Zr10Ga6C (P-31m)

The starting structure is a guess, made by putting other elements into another crystal's structure, and relaxing or resizing it with learned potentials.

How was it computed?
r2SCAN: meta-GGA DFT (our DFT code), gave the structure
PBEsol: plane-wave DFT (our DFT code), relaxed for itself
PET-OMAD-S: machine-learned potential, relaxed for itself

Computing times, on virtual CPUs of a shared AMD EPYC server
Method | k-points | One run
r2SCAN (our DFT code) | 4×4×5 | 59 s on 1 CPU
r2SCAN (GPAW) | 4×4×5 | not given
PBEsol (our DFT code) | 4×4×5 | 29 s on 1 CPU
r2SCAN+SOC (our DFT code) | 4×4×5 | 86 s on 2 CPUs
HSE06 (our DFT code) | 4×4×5 | 53 s on 8 CPUs
PET-OMAD-S | n/a | under 1 s on 1 CPU
One run is the wall time to compute the 17-atom cell from scratch, at fixed geometry with those k-points, plus any analysis of its bands, orbitals and charges, which differs between methods.

The formation energy's elemental references include diamond-cubic C. The density of states is a broadened average over interpolated bands, and can be 20% or more from the value at the Fermi level itself. The k-mesh alone can make changes of about 3% in the density of states, so its trend here is hardly resolved.

Where are the atoms?
data_Zr10Ga6C
_symmetry_space_group_name_H-M 'P-31m'
_symmetry_Int_Tables_number 162
_cell_length_a 8.115
_cell_length_b 8.115
_cell_length_c 5.735
_cell_angle_alpha 90
_cell_angle_beta 90
_cell_angle_gamma 120
loop_
_atom_site_label
_atom_site_fract_x
_atom_site_fract_y
_atom_site_fract_z
C1 0 0 0
Ga1 0 0.6034 0.2536
Zr1 0.3333 0.6667 0
Zr2 0.3333 0.6667 0.5
Zr3 0 0.2337 0.2384

What does the calculation predict?
Property | r2SCAN | PBEsol | PET-OMAD-S
Formation energy (eV/atom) | −0.692 | −0.651 | −0.656
Bulk modulus (GPa) | n/a | 119 | n/a
Density of states within 0.4 eV of E_F (states/eV per atom) | 0.76 | 0.85 | n/a
Shear modulus (GPa) | n/a | 64 | n/a

What is known of its stability?
At 0 K, PBEsol finds no imaginary vibration at the zone centre, though PET-OMAD-S finds it unstable, with imaginary vibration at the zone centre (down to 40i cm⁻¹).